Relaxed structures from a DFT study of the Σ83 (992)[1-10] symmetric tilt grain boundary in bcc Ta

They can include metastable forms and reference structures, such as a clean host or a free molecule. Learned potentials proposed many of the starting structures, and made any amorphous part.

One form of the boundary (Ta198), relaxed in r2SCAN:
198
Lattice="9.3474 0 0 4.6737 15.0542 0 0 0 25.5995" pbc="T T T"
Ta 9.347 8.261 0.203
Ta 4.674 8.315 0.314
Ta 2.333 6.722 0.53
Ta 7.015 6.722 0.53
Ta 9.347 5.115 0.727
Ta 4.674 5.134 0.829
Ta 2.324 3.509 0.956
Ta 7.023 3.509 0.956
Ta 4.674 1.836 1.211
Ta 9.347 1.827 1.155
Ta 2.329 0.124 1.471
Ta 7.019 0.124 1.471
Ta 4.674 13.525 1.7
Ta 9.347 13.52 1.747
Ta 6.991 11.856 2.01
Ta 11.704 11.856 2.01
Ta 4.674 10.162 2.344
Ta 9.347 10.192 2.326
Ta 7.038 8.605 2.638
Ta 11.657 8.605 2.638
Ta 9.347 7.062 2.919
Ta 4.674 7.124 3.025
Ta 2.342 5.543 3.149
Ta 7.005 5.543 3.149
Ta 9.347 3.929 3.245
Ta 4.674 3.944 3.29
Ta 2.33 2.285 3.376
Ta 7.018 2.285 3.376
Ta 4.674 0.545 3.612
Ta 9.347 0.511 3.607
Ta 7.013 13.762 4.095
Ta 11.682 13.762 4.095
Ta 4.674 12.075 4.237
Ta 9.347 12.105 4.229
Ta 7.1 10.444 4.62
Ta 11.595 10.444 4.62
Ta 9.347 8.96 5.258
Ta 2.357 7.458 5.448
Ta 6.991 7.458 5.448
Ta 9.347 5.843 5.522
Ta 4.674 2.581 5.632
Ta 9.347 2.596 5.634
Ta 2.339 4.231 5.607
Ta 7.008 4.231 5.607
Ta 4.674 5.87 5.579
Ta 2.313 1.026 5.68
Ta 7.034 1.026 5.68
Ta 4.674 9.348 5.78
Ta 9.347 14.227 5.937
Ta 4.674 14.265 5.998
Ta 6.153 11.858 6.683
Ta 12.541 11.858 6.683
Ta 9.347 11.582 6.956
Ta 7.107 14.281 7.636
Ta 11.588 14.281 7.636
Ta 7.053 9.246 7.72
Ta 11.641 9.246 7.72
Ta 4.674 1.055 7.91
Ta 2.341 2.63 7.937
Ta 7.006 2.63 7.937
Ta 4.674 4.283 7.93
Ta 9.347 4.273 7.92
Ta 2.316 5.935 7.939
Ta 7.032 5.935 7.939
Ta 9.347 7.545 7.941
Ta 9.347 1.036 7.99
Ta 4.674 7.515 8.015
Ta 4.674 10.484 8.739
Ta 4.674 13.463 9.053
Ta 9.347 10.245 9.196
Ta 7.103 12.02 9.255
Ta 11.592 12.02 9.255
Ta 9.347 13.772 9.483
Ta 2.318 0.597 9.951
Ta 7.03 0.597 9.951
Ta 4.674 2.402 10.166
Ta 9.347 2.475 10.176
Ta 2.344 4.073 10.261
Ta 7.004 4.073 10.261
Ta 9.347 5.67 10.348
Ta 4.674 5.662 10.368
Ta 2.353 7.22 10.502
Ta 6.994 7.22 10.502
Ta 4.674 8.676 10.885
Ta 9.347 8.534 11.137
Ta 6.989 10.202 11.234
Ta 11.706 10.202 11.234
Ta 4.674 11.868 11.427
Ta 9.347 11.889 11.576
Ta 7.009 13.532 11.746
Ta 11.686 13.532 11.746
Ta 9.347 0.15 11.904
Ta 4.674 0.197 12.018
Ta 2.333 1.926 12.313
Ta 7.014 1.926 12.313
Ta 4.674 3.597 12.583
Ta 9.347 3.624 12.586
Ta 2.352 5.214 12.784
Ta 6.995 5.214 12.784
Ta 4.674 6.793 13.003
Ta 9.347 6.739 13.114
Ta 7.006 8.332 13.329
Ta 11.689 8.332 13.329
Ta 4.674 9.939 13.527
Ta 9.347 9.92 13.628
Ta 6.998 11.546 13.756
Ta 11.697 11.546 13.756
Ta 4.674 13.227 13.955
Ta 9.347 13.219 14.01
Ta 7.003 14.93 14.27
Ta 11.692 14.93 14.27
Ta 4.674 1.534 14.547
Ta 9.347 1.529 14.5
Ta 2.318 3.198 14.81
Ta 7.03 3.198 14.81
Ta 4.674 4.862 15.126
Ta 9.347 4.893 15.143
Ta 2.364 6.45 15.438
Ta 6.983 6.45 15.438
Ta 4.674 7.992 15.719
Ta 9.347 7.93 15.825
Ta 7.016 9.511 15.948
Ta 11.679 9.511 15.948
Ta 4.674 11.125 16.044
Ta 9.347 11.11 16.089
Ta 7.004 12.769 16.176
Ta 11.691 12.769 16.176
Ta 4.674 14.543 16.406
Ta 9.347 14.509 16.412
Ta 2.339 1.292 16.895
Ta 7.009 1.292 16.895
Ta 4.674 2.949 17.029
Ta 9.347 2.979 17.037
Ta 2.426 4.61 17.419
Ta 6.921 4.61 17.419
Ta 4.674 6.094 18.058
Ta 7.031 7.596 18.248
Ta 11.664 7.596 18.248
Ta 4.674 9.211 18.322
Ta 9.347 9.184 18.379
Ta 7.013 10.823 18.407
Ta 11.682 10.823 18.407
Ta 4.674 12.458 18.434
Ta 9.347 12.473 18.432
Ta 6.987 14.029 18.48
Ta 11.708 14.029 18.48
Ta 9.347 5.706 18.579
Ta 4.674 0.827 18.736
Ta 9.347 0.789 18.798
Ta 1.48 3.197 19.483
Ta 7.868 3.197 19.483
Ta 4.674 3.472 19.756
Ta 2.433 0.773 20.436
Ta 6.914 0.773 20.436
Ta 2.38 5.808 20.52
Ta 6.968 5.808 20.52
Ta 4.674 7.509 20.741
Ta 6.989 9.119 20.739
Ta 11.706 9.119 20.739
Ta 4.674 10.781 20.719
Ta 9.347 10.771 20.73
Ta 7.015 12.424 20.737
Ta 11.68 12.424 20.737
Ta 9.347 13.999 20.71
Ta 9.347 7.539 20.814
Ta 4.674 14.018 20.79
Ta 9.347 4.57 21.539
Ta 9.347 1.591 21.853
Ta 4.674 4.809 21.996
Ta 2.429 3.035 22.055
Ta 6.918 3.035 22.055
Ta 4.674 1.282 22.283
Ta 6.991 14.457 22.751
Ta 11.704 14.457 22.751
Ta 4.674 12.579 22.976
Ta 9.347 12.652 22.966
Ta 4.674 9.384 23.148
Ta 7.018 10.981 23.061
Ta 11.677 10.981 23.061
Ta 9.347 9.392 23.168
Ta 7.027 7.834 23.301
Ta 11.668 7.834 23.301
Ta 9.347 6.378 23.685
Ta 4.674 6.52 23.937
Ta 2.315 4.852 24.034
Ta 7.033 4.852 24.034
Ta 9.347 3.186 24.226
Ta 4.674 3.165 24.375
Ta 2.335 1.523 24.546
Ta 7.012 1.523 24.546
Ta 4.674 14.904 24.704
Ta 9.347 14.857 24.818
Ta 7.007 13.128 25.113
Ta 11.688 13.128 25.113
Ta 4.674 11.43 25.386
Ta 9.347 11.458 25.382
Ta 7.026 9.84 25.583
Ta 11.669 9.84 25.583

One form of the boundary (Ta198), relaxed in r2SCAN:
198
Lattice="9.3474 0 0 0 15.0542 0 0 0 25.577" pbc="T T T"
Ta 2.327 8.317 0.191
Ta 7.004 8.287 0.161
Ta 4.664 6.742 0.446
Ta 9.342 6.758 0.454
Ta 2.324 5.185 0.719
Ta 7.001 5.166 0.672
Ta 4.662 3.557 0.889
Ta 9.331 3.574 0.885
Ta 6.999 1.884 1.111
Ta 2.313 1.88 1.17
Ta 4.66 0.172 1.415
Ta 9.325 0.128 1.513
Ta 2.317 13.522 1.702
Ta 6.998 13.537 1.689
Ta 4.651 11.876 1.937
Ta 9.339 11.857 2.012
Ta 2.31 10.163 2.27
Ta 7.01 10.198 2.275
Ta 4.682 8.575 2.526
Ta 9.31 8.643 2.593
Ta 7.007 7.118 2.912
Ta 2.317 7.177 2.968
Ta 0.002 5.607 3.086
Ta 4.654 5.6 3.111
Ta 2.332 4.012 3.213
Ta 6.997 4.002 3.199
Ta 4.66 2.344 3.299
Ta 9.341 2.397 3.307
Ta 7.015 0.594 3.515
Ta 2.314 0.542 3.55
Ta 4.651 13.829 3.977
Ta 2.386 12.051 4.203
Ta 6.89 12.092 4.161
Ta 9.311 13.535 4.338
Ta 4.695 10.368 4.462
Ta 9.267 10.5 4.657
Ta 0 7.493 5.404
Ta 6.994 9.065 5.382
Ta 0.017 1.034 5.547
Ta 7.01 2.616 5.543
Ta 4.664 4.252 5.544
Ta 2.339 5.898 5.535
Ta 7.003 5.883 5.493
Ta 4.654 7.478 5.476
Ta 4.643 1.067 5.589
Ta 2.335 2.608 5.562
Ta 0.004 4.255 5.552
Ta 2.354 9.306 5.771
Ta 6.933 14.315 5.84
Ta 2.397 14.246 5.916
Ta 4.168 11.782 6.629
Ta 1.167 11.833 6.705
Ta 7.51 11.774 6.782
Ta 9.291 14.246 7.496
Ta 9.338 9.306 7.633
Ta 4.755 14.316 7.576
Ta 7.048 1.066 7.825
Ta 2.322 1.034 7.868
Ta 0.006 2.612 7.863
Ta 4.681 2.613 7.864
Ta 2.335 4.255 7.866
Ta 7.028 4.254 7.871
Ta 0.003 5.901 7.884
Ta 4.685 5.883 7.918
Ta 7.037 7.48 7.942
Ta 2.342 7.496 8.005
Ta 4.704 9.072 8.022
Ta 2.424 10.5 8.752
Ta 7.005 10.364 8.959
Ta 2.374 13.532 9.069
Ta 9.305 12.049 9.212
Ta 4.805 12.088 9.245
Ta 7.049 13.827 9.436
Ta 0.032 0.548 9.871
Ta 4.675 0.591 9.889
Ta 7.037 2.345 10.109
Ta 2.339 2.4 10.114
Ta 0.006 4.011 10.219
Ta 4.693 4.005 10.2
Ta 2.332 5.608 10.327
Ta 7.037 5.602 10.307
Ta 4.676 7.123 10.493
Ta 0.019 7.177 10.454
Ta 2.373 8.646 10.813
Ta 6.997 8.573 10.899
Ta 4.677 10.205 11.135
Ta 0.022 10.159 11.151
Ta 2.342 11.857 11.401
Ta 7.043 11.879 11.478
Ta 0.019 13.531 11.73
Ta 4.692 13.526 11.7
Ta 2.348 0.13 11.898
Ta 7.041 0.171 11.994
Ta 0.024 1.876 12.291
Ta 4.686 1.886 12.257
Ta 2.341 3.569 12.534
Ta 7.038 3.562 12.523
Ta 0.016 5.176 12.733
Ta 4.683 5.18 12.707
Ta 2.343 6.767 12.95
Ta 7.021 6.738 12.98
Ta 0.006 8.296 13.243
Ta 4.684 8.312 13.234
Ta 2.346 9.888 13.46
Ta 7.024 9.869 13.508
Ta 0.016 11.48 13.674
Ta 4.686 11.497 13.677
Ta 2.348 13.17 13.899
Ta 7.034 13.174 13.958
Ta 4.687 14.882 14.203
Ta 0.022 14.926 14.301
Ta 2.35 1.518 14.478
Ta 7.03 1.532 14.491
Ta 4.696 3.178 14.725
Ta 0.009 3.198 14.8
Ta 2.337 4.856 15.063
Ta 7.037 4.891 15.058
Ta 4.665 6.48 15.315
Ta 0.037 6.411 15.382
Ta 2.341 7.936 15.701
Ta 7.031 7.877 15.757
Ta 9.346 9.447 15.874
Ta 4.694 9.454 15.9
Ta 7.015 11.042 16.001
Ta 2.351 11.052 15.988
Ta 0.006 12.657 16.096
Ta 4.687 12.71 16.087
Ta 2.332 14.46 16.303
Ta 7.034 14.512 16.339
Ta 4.697 1.225 16.765
Ta 2.457 2.962 16.949
Ta 6.962 3.003 16.991
Ta 0.036 1.519 17.126
Ta 4.652 4.686 17.25
Ta 0.081 4.554 17.445
Ta 2.353 5.989 18.171
Ta 0 7.561 18.192
Ta 4.693 7.576 18.264
Ta 2.345 9.171 18.282
Ta 7.008 9.157 18.324
Ta 4.684 10.802 18.332
Ta 9.343 10.8 18.34
Ta 2.337 12.439 18.331
Ta 9.331 14.02 18.336
Ta 7.012 12.446 18.35
Ta 4.704 13.988 18.377
Ta 2.414 0.739 18.628
Ta 6.993 5.748 18.56
Ta 6.951 0.808 18.705
Ta 5.179 3.272 19.417
Ta 8.18 3.222 19.494
Ta 1.837 3.281 19.571
Ta 0.056 0.808 20.285
Ta 4.592 0.738 20.364
Ta 0.009 5.748 20.422
Ta 2.3 13.988 20.614
Ta 2.31 7.574 20.73
Ta 4.662 9.171 20.706
Ta 9.345 9.153 20.672
Ta 2.319 10.8 20.66
Ta 7.013 10.8 20.654
Ta 4.667 12.441 20.652
Ta 9.342 12.443 20.651
Ta 7.025 14.021 20.657
Ta 4.644 5.982 20.811
Ta 7.005 7.559 20.794
Ta 6.924 4.554 21.54
Ta 2.342 4.69 21.748
Ta 6.973 1.523 21.858
Ta 0.042 3.005 22
Ta 4.542 2.966 22.033
Ta 2.299 1.227 22.224
Ta 4.672 14.463 22.677
Ta 9.316 14.507 22.66
Ta 2.31 12.709 22.897
Ta 7.008 12.654 22.902
Ta 4.655 11.049 22.989
Ta 9.341 11.043 23.008
Ta 7.015 9.446 23.115
Ta 2.31 9.452 23.096
Ta 9.329 7.877 23.243
Ta 4.671 7.931 23.282
Ta 6.975 6.408 23.602
Ta 2.351 6.482 23.687
Ta 4.67 4.849 23.923
Ta 9.326 4.895 23.939
Ta 7.006 3.197 24.189
Ta 2.304 3.175 24.267
Ta 4.656 1.528 24.489
Ta 9.329 1.523 24.518
Ta 7 14.924 24.687
Ta 2.306 14.883 24.783
Ta 4.661 13.168 25.045
Ta 9.323 13.178 25.079
Ta 2.31 11.492 25.312
Ta 7.007 11.485 25.323
Ta 4.665 9.875 25.496
Ta 9.332 9.878 25.522

One form of the boundary (Ta214), relaxed in r2SCAN:
214
Lattice="9.3474 0 0 4.6737 15.0542 0 0 0 27.6402" pbc="T T T"
Ta 9.347 8.66 0.025
Ta 4.674 8.632 0.164
Ta 2.356 6.97 0.385
Ta 6.992 6.97 0.385
Ta 9.347 5.296 0.567
Ta 4.674 5.43 0.732
Ta 2.353 3.946 1.124
Ta 6.994 3.946 1.124
Ta 4.674 2.383 1.247
Ta 2.343 0.77 1.336
Ta 7.004 0.77 1.336
Ta 9.347 2.384 1.267
Ta 9.347 14.131 1.422
Ta 4.674 14.202 1.413
Ta 6.991 12.343 1.64
Ta 11.704 12.343 1.64
Ta 9.347 10.541 2.097
Ta 7.104 8.793 2.331
Ta 11.59 8.793 2.331
Ta 9.347 7.048 2.46
Ta 4.674 10.223 2.544
Ta 4.674 7.238 2.844
Ta 4.674 4.237 3.575
Ta 4.674 12.827 3.634
Ta 4.674 0.997 3.678
Ta 9.347 0.978 3.686
Ta 2.318 2.642 3.664
Ta 7.029 2.642 3.664
Ta 9.347 4.25 3.652
Ta 9.347 12.852 3.695
Ta 7.016 14.402 3.66
Ta 11.679 14.402 3.66
Ta 2.3 5.962 3.824
Ta 7.047 5.962 3.824
Ta 7.108 11.026 3.986
Ta 11.587 11.026 3.986
Ta 9.347 8.386 4.661
Ta 3.196 8.587 4.895
Ta 6.151 8.587 4.895
Ta 4.674 10.99 5.608
Ta 9.347 10.988 5.683
Ta 4.674 6.082 5.793
Ta 6.987 12.823 5.946
Ta 11.707 12.823 5.946
Ta 2.342 0.959 6.001
Ta 7.006 0.959 6.001
Ta 4.674 2.604 6.023
Ta 4.674 14.385 5.985
Ta 9.347 14.378 5.998
Ta 9.347 2.57 6.067
Ta 2.353 4.197 6.138
Ta 6.995 4.197 6.138
Ta 9.347 5.702 6.293
Ta 2.244 7.183 6.955
Ta 7.103 7.183 6.955
Ta 4.674 8.793 7.345
Ta 9.347 8.838 7.377
Ta 7.019 10.472 7.476
Ta 11.675 10.472 7.476
Ta 4.674 12.287 7.991
Ta 9.347 12.329 8.022
Ta 7.012 14.081 8.241
Ta 11.683 14.081 8.241
Ta 4.674 0.703 8.339
Ta 9.347 0.686 8.355
Ta 2.346 2.302 8.459
Ta 7.001 2.302 8.459
Ta 4.674 3.896 8.566
Ta 9.347 3.822 8.652
Ta 2.302 5.363 8.957
Ta 7.045 5.363 8.957
Ta 4.674 6.909 9.25
Ta 9.347 6.952 9.277
Ta 6.996 8.607 9.577
Ta 11.699 8.607 9.577
Ta 4.674 10.231 9.864
Ta 9.347 10.229 9.881
Ta 7.018 11.876 10.117
Ta 11.677 11.876 10.117
Ta 4.674 13.581 10.398
Ta 9.347 13.592 10.418
Ta 2.334 0.222 10.646
Ta 7.013 0.222 10.646
Ta 4.674 1.879 10.812
Ta 9.347 1.873 10.849
Ta 2.329 3.477 11.06
Ta 7.019 3.477 11.06
Ta 4.674 5.071 11.289
Ta 9.347 5.066 11.372
Ta 2.321 6.691 11.588
Ta 7.026 6.691 11.588
Ta 4.674 8.315 11.839
Ta 9.347 8.305 11.906
Ta 7.018 9.94 12.164
Ta 11.677 9.94 12.164
Ta 4.674 11.563 12.394
Ta 9.347 11.525 12.458
Ta 7.02 13.129 12.682
Ta 11.675 13.129 12.682
Ta 4.674 14.77 12.846
Ta 9.347 14.787 12.858
Ta 2.333 1.419 13.091
Ta 7.015 1.419 13.091
Ta 4.674 3.124 13.346
Ta 9.347 3.157 13.458
Ta 2.337 4.801 13.618
Ta 7.01 4.801 13.618
Ta 4.674 6.394 13.845
Ta 9.347 6.422 13.984
Ta 7.03 8.084 14.205
Ta 11.665 8.084 14.205
Ta 4.674 9.758 14.387
Ta 9.347 9.624 14.552
Ta 7.027 11.108 14.944
Ta 11.668 11.108 14.944
Ta 4.674 12.67 15.087
Ta 9.347 12.671 15.067
Ta 4.674 0.923 15.242
Ta 9.347 0.852 15.233
Ta 7.017 14.284 15.156
Ta 11.678 14.284 15.156
Ta 2.317 2.711 15.46
Ta 7.03 2.711 15.46
Ta 4.674 4.514 15.918
Ta 2.431 6.261 16.151
Ta 6.917 6.261 16.151
Ta 4.674 8.006 16.28
Ta 9.347 4.832 16.364
Ta 9.347 7.816 16.665
Ta 9.347 10.817 17.395
Ta 2.342 0.653 17.48
Ta 7.005 0.653 17.48
Ta 4.674 2.202 17.516
Ta 9.347 2.228 17.454
Ta 4.674 10.804 17.472
Ta 6.992 12.412 17.484
Ta 11.703 12.412 17.484
Ta 4.674 14.076 17.506
Ta 9.347 14.057 17.498
Ta 6.974 9.092 17.644
Ta 11.721 9.092 17.644
Ta 2.434 4.028 17.806
Ta 6.913 4.028 17.806
Ta 4.674 6.668 18.481
Ta 7.87 6.467 18.715
Ta 10.825 6.467 18.715
Ta 9.347 4.064 19.428
Ta 4.674 4.066 19.503
Ta 9.347 8.972 19.613
Ta 4.674 0.676 19.818
Ta 9.347 0.669 19.805
Ta 2.314 2.231 19.766
Ta 7.034 2.231 19.766
Ta 9.347 12.45 19.843
Ta 7.015 14.095 19.822
Ta 11.679 14.095 19.822
Ta 4.674 12.485 19.887
Ta 7.027 10.857 19.958
Ta 11.668 10.857 19.958
Ta 4.674 9.352 20.113
Ta 6.918 7.871 20.775
Ta 11.777 7.871 20.775
Ta 4.674 6.216 21.197
Ta 9.347 6.261 21.165
Ta 2.346 4.583 21.296
Ta 7.002 4.583 21.296
Ta 4.674 2.725 21.842
Ta 9.347 2.767 21.811
Ta 2.339 0.973 22.062
Ta 7.009 0.973 22.062
Ta 4.674 14.368 22.175
Ta 9.347 14.351 22.16
Ta 7.02 12.753 22.279
Ta 11.675 12.753 22.279
Ta 9.347 11.158 22.386
Ta 4.674 11.233 22.472
Ta 6.976 9.691 22.777
Ta 11.719 9.691 22.777
Ta 4.674 8.102 23.097
Ta 9.347 8.145 23.07
Ta 2.323 6.447 23.397
Ta 7.025 6.447 23.397
Ta 4.674 4.825 23.701
Ta 9.347 4.823 23.684
Ta 2.344 3.178 23.937
Ta 7.003 3.178 23.937
Ta 4.674 1.463 24.238
Ta 9.347 1.473 24.218
Ta 7.008 14.832 24.466
Ta 11.687 14.832 24.466
Ta 9.347 13.175 24.632
Ta 4.674 13.181 24.669
Ta 7.003 11.578 24.88
Ta 11.692 11.578 24.88
Ta 9.347 9.984 25.109
Ta 4.674 9.989 25.192
Ta 6.995 8.363 25.408
Ta 11.7 8.363 25.408
Ta 4.674 6.75 25.726
Ta 9.347 6.739 25.659
Ta 2.345 5.114 25.984
Ta 7.003 5.114 25.984
Ta 9.347 3.491 26.214
Ta 4.674 3.529 26.278
Ta 2.346 1.925 26.502
Ta 7.002 1.925 26.502
Ta 4.674 0.267 26.679
Ta 9.347 0.284 26.666
Ta 7.006 13.635 26.911
Ta 11.688 13.635 26.911
Ta 9.347 11.93 27.166
Ta 4.674 11.897 27.278
Ta 7.011 10.253 27.438
Ta 11.684 10.253 27.438

One form of the boundary (Ta102), relaxed in r2SCAN:
102
Lattice="4.6737 0 0 0 15.0542 0 0 0 26.3717" pbc="T T T"
Ta 2.337 9.975 0.214
Ta 0 8.289 0.419
Ta 2.337 6.638 0.727
Ta 0 5.034 0.846
Ta 2.337 3.395 0.917
Ta 0 1.764 1.052
Ta 2.337 0.169 1.288
Ta 0 13.593 1.563
Ta 2.337 11.955 2.016
Ta 0 10.268 2.383
Ta 2.337 8.602 2.741
Ta 0 7.004 3.007
Ta 2.337 5.385 3.18
Ta 0 3.764 3.302
Ta 2.337 2.142 3.424
Ta 0 0.524 3.598
Ta 2.337 13.98 3.863
Ta 0 12.313 4.221
Ta 2.337 10.626 4.588
Ta 0 8.988 5.041
Ta 2.337 7.358 5.316
Ta 0 5.763 5.552
Ta 2.337 4.132 5.687
Ta 0 2.493 5.758
Ta 2.337 0.889 5.877
Ta 0 14.293 6.185
Ta 2.337 12.606 6.39
Ta 0 11.215 6.934
Ta 2.337 9.56 7.185
Ta 0 7.713 7.728
Ta 0 4.322 8
Ta 2.337 5.984 8.013
Ta 2.337 2.689 8.061
Ta 0 1.056 8.241
Ta 2.337 14.399 8.227
Ta 2.337 11.732 9.346
Ta 0 10.18 9.412
Ta 2.337 8.403 9.503
Ta 0 13.448 9.528
Ta 2.337 0.876 10.287
Ta 0 5.92 10.262
Ta 0 2.652 10.378
Ta 2.337 4.205 10.444
Ta 0 8.583 11.549
Ta 2.337 6.872 11.563
Ta 2.337 10.216 11.729
Ta 0 11.849 11.79
Ta 2.337 13.511 11.777
Ta 0 0.186 12.062
Ta 2.337 2.033 12.605
Ta 0 3.688 12.856
Ta 2.337 5.079 13.4
Ta 0 6.766 13.605
Ta 2.337 8.416 13.913
Ta 0 10.02 14.032
Ta 2.337 11.659 14.103
Ta 0 13.29 14.238
Ta 2.337 14.885 14.474
Ta 0 1.461 14.749
Ta 2.337 3.099 15.202
Ta 0 4.786 15.569
Ta 2.337 6.453 15.927
Ta 0 8.051 16.193
Ta 2.337 9.669 16.366
Ta 0 11.291 16.488
Ta 2.337 12.913 16.61
Ta 0 14.531 16.783
Ta 2.337 1.074 17.049
Ta 0 2.741 17.407
Ta 2.337 4.428 17.774
Ta 0 6.066 18.227
Ta 2.337 7.696 18.502
Ta 0 9.291 18.738
Ta 2.337 10.922 18.873
Ta 0 12.562 18.944
Ta 2.337 14.165 19.063
Ta 0 0.761 19.371
Ta 2.337 2.448 19.576
Ta 0 3.839 20.12
Ta 2.337 5.494 20.371
Ta 0 7.341 20.914
Ta 2.337 9.07 21.199
Ta 0 10.732 21.186
Ta 2.337 12.365 21.247
Ta 2.337 0.655 21.413
Ta 0 13.998 21.427
Ta 2.337 3.322 22.532
Ta 0 4.875 22.598
Ta 0 1.607 22.714
Ta 2.337 6.651 22.689
Ta 0 9.134 23.448
Ta 2.337 14.178 23.473
Ta 2.337 10.849 23.63
Ta 0 12.402 23.564
Ta 0 6.471 24.735
Ta 2.337 8.182 24.749
Ta 2.337 4.838 24.915
Ta 2.337 1.543 24.963
Ta 0 3.205 24.976
Ta 0 14.868 25.248
Ta 2.337 13.021 25.79
Ta 0 11.366 26.042

One form of the boundary (Ta100), relaxed in r2SCAN:
100
Lattice="4.6737 0 0 0 15.0542 0 0 0 25.8663" pbc="T T T"
Ta 0 0.698 0.457
Ta 2.337 14.097 0.477
Ta 0 12.464 0.727
Ta 2.337 10.85 0.795
Ta 0 9.178 0.865
Ta 2.337 7.522 1.014
Ta 0 5.841 1.33
Ta 2.337 4.132 1.806
Ta 0 2.601 2.256
Ta 2.337 0.94 2.542
Ta 0 14.369 2.881
Ta 2.337 12.768 3.005
Ta 0 11.11 3.094
Ta 2.337 9.466 3.202
Ta 0 7.841 3.387
Ta 2.337 6.241 3.654
Ta 0 4.614 4.052
Ta 2.337 2.914 4.492
Ta 0 1.292 4.889
Ta 2.337 14.752 5.159
Ta 0 13.132 5.342
Ta 2.337 11.489 5.448
Ta 0 9.83 5.535
Ta 2.337 8.227 5.654
Ta 0 6.596 5.994
Ta 2.337 4.929 6.278
Ta 0 3.404 6.734
Ta 2.337 1.698 7.227
Ta 0 0.013 7.549
Ta 0 11.74 7.746
Ta 2.337 13.409 7.682
Ta 2.337 10.124 7.81
Ta 2.337 6.834 8.064
Ta 0 8.491 8.053
Ta 0 5.625 8.945
Ta 2.337 4.042 9.042
Ta 0 2.338 9.196
Ta 2.337 0.169 9.802
Ta 2.337 8.438 10.096
Ta 0 10.216 10.13
Ta 2.337 11.827 10.07
Ta 0 13.431 10.115
Ta 2.337 2.691 11.334
Ta 0 0.917 11.364
Ta 0 4.307 11.409
Ta 2.337 5.914 11.373
Ta 0 7.704 11.678
Ta 2.337 9.838 12.276
Ta 0 11.544 12.435
Ta 2.337 13.129 12.544
Ta 2.337 0.957 13.411
Ta 0 14.356 13.39
Ta 0 2.59 13.66
Ta 2.337 4.204 13.728
Ta 0 5.876 13.798
Ta 2.337 7.532 13.948
Ta 0 9.214 14.263
Ta 2.337 10.922 14.739
Ta 0 12.453 15.189
Ta 2.337 14.114 15.475
Ta 0 0.685 15.814
Ta 2.337 2.286 15.938
Ta 0 3.944 16.027
Ta 2.337 5.588 16.135
Ta 0 7.213 16.32
Ta 2.337 8.813 16.587
Ta 0 10.44 16.985
Ta 2.337 12.141 17.425
Ta 0 13.762 17.822
Ta 2.337 0.302 18.092
Ta 0 1.922 18.275
Ta 2.337 3.565 18.381
Ta 0 5.224 18.468
Ta 2.337 6.827 18.587
Ta 0 8.458 18.927
Ta 2.337 10.125 19.211
Ta 0 11.651 19.667
Ta 2.337 13.356 20.16
Ta 0 15.041 20.482
Ta 2.337 1.645 20.615
Ta 0 3.315 20.679
Ta 2.337 4.93 20.743
Ta 0 6.563 20.986
Ta 2.337 8.22 20.997
Ta 0 9.429 21.878
Ta 2.337 11.012 21.975
Ta 0 12.716 22.129
Ta 2.337 14.885 22.735
Ta 0 1.623 23.049
Ta 2.337 3.227 23.003
Ta 2.337 6.616 23.029
Ta 0 4.839 23.063
Ta 2.337 9.141 24.306
Ta 0 10.747 24.343
Ta 2.337 12.363 24.267
Ta 0 14.138 24.298
Ta 0 7.351 24.611
Ta 2.337 5.217 25.209
Ta 0 3.511 25.368
Ta 2.337 1.925 25.477

One form of the boundary (Ta104), relaxed in r2SCAN:
104
Lattice="4.6737 0 0 0 15.0542 0 0 0 26.8976" pbc="T T T"
Ta 0 8.747 0.294
Ta 2.337 7.126 0.601
Ta 0 5.546 0.804
Ta 2.337 3.963 0.968
Ta 0 2.36 1.093
Ta 2.337 0.742 1.234
Ta 0 14.185 1.422
Ta 2.337 12.507 1.788
Ta 0 10.817 2.101
Ta 2.337 9.26 2.512
Ta 0 7.551 2.941
Ta 2.337 5.882 3.255
Ta 2.337 2.618 3.429
Ta 0 4.259 3.367
Ta 0 1.007 3.528
Ta 0 12.761 3.848
Ta 2.337 14.425 3.788
Ta 2.337 11.5 4.666
Ta 0 9.928 4.804
Ta 2.337 8.213 4.942
Ta 0 6.087 5.514
Ta 2.337 1.087 5.847
Ta 0 2.7 5.783
Ta 2.337 4.304 5.813
Ta 0 14.37 5.843
Ta 2.337 6.843 7.101
Ta 0 8.614 7.098
Ta 0 11.831 7.132
Ta 2.337 10.227 7.162
Ta 2.337 13.614 7.431
Ta 0 0.685 8.003
Ta 2.337 2.401 8.141
Ta 0 3.973 8.278
Ta 2.337 5.234 9.097
Ta 0 6.898 9.157
Ta 2.337 8.534 9.417
Ta 0 10.145 9.516
Ta 2.337 11.786 9.578
Ta 0 13.409 9.69
Ta 2.337 0.024 10.004
Ta 0 1.733 10.433
Ta 2.337 3.29 10.844
Ta 0 4.979 11.157
Ta 2.337 6.658 11.523
Ta 0 8.269 11.711
Ta 2.337 9.887 11.852
Ta 0 11.491 11.976
Ta 2.337 13.073 12.141
Ta 0 14.653 12.344
Ta 2.337 1.22 12.651
Ta 0 2.909 13.014
Ta 2.337 4.618 13.38
Ta 0 6.307 13.743
Ta 2.337 7.928 14.05
Ta 0 9.508 14.252
Ta 2.337 11.091 14.417
Ta 0 12.694 14.541
Ta 2.337 14.312 14.683
Ta 0 0.869 14.871
Ta 2.337 2.548 15.237
Ta 0 4.237 15.55
Ta 2.337 5.794 15.96
Ta 0 7.503 16.39
Ta 2.337 9.173 16.703
Ta 0 10.795 16.816
Ta 2.337 12.437 16.878
Ta 0 14.047 16.976
Ta 2.337 0.629 17.237
Ta 0 2.293 17.297
Ta 2.337 3.554 18.115
Ta 0 5.127 18.253
Ta 2.337 6.842 18.39
Ta 0 8.967 18.962
Ta 0 12.354 19.232
Ta 0 0.684 19.292
Ta 2.337 10.75 19.262
Ta 2.337 13.967 19.296
Ta 0 6.44 20.547
Ta 0 3.223 20.581
Ta 2.337 4.827 20.611
Ta 2.337 8.211 20.55
Ta 2.337 1.44 20.88
Ta 0 14.369 21.452
Ta 2.337 12.654 21.589
Ta 0 11.081 21.727
Ta 2.337 9.82 22.546
Ta 0 8.156 22.606
Ta 2.337 6.52 22.866
Ta 2.337 3.268 23.026
Ta 0 4.91 22.965
Ta 0 1.645 23.139
Ta 2.337 15.03 23.452
Ta 0 13.321 23.882
Ta 2.337 11.764 24.292
Ta 0 10.075 24.606
Ta 2.337 8.396 24.972
Ta 0 6.785 25.16
Ta 2.337 5.167 25.301
Ta 0 3.564 25.425
Ta 2.337 1.981 25.59
Ta 0 0.401 25.792
Ta 2.337 13.834 26.099
Ta 0 12.146 26.463
Ta 2.337 10.436 26.829
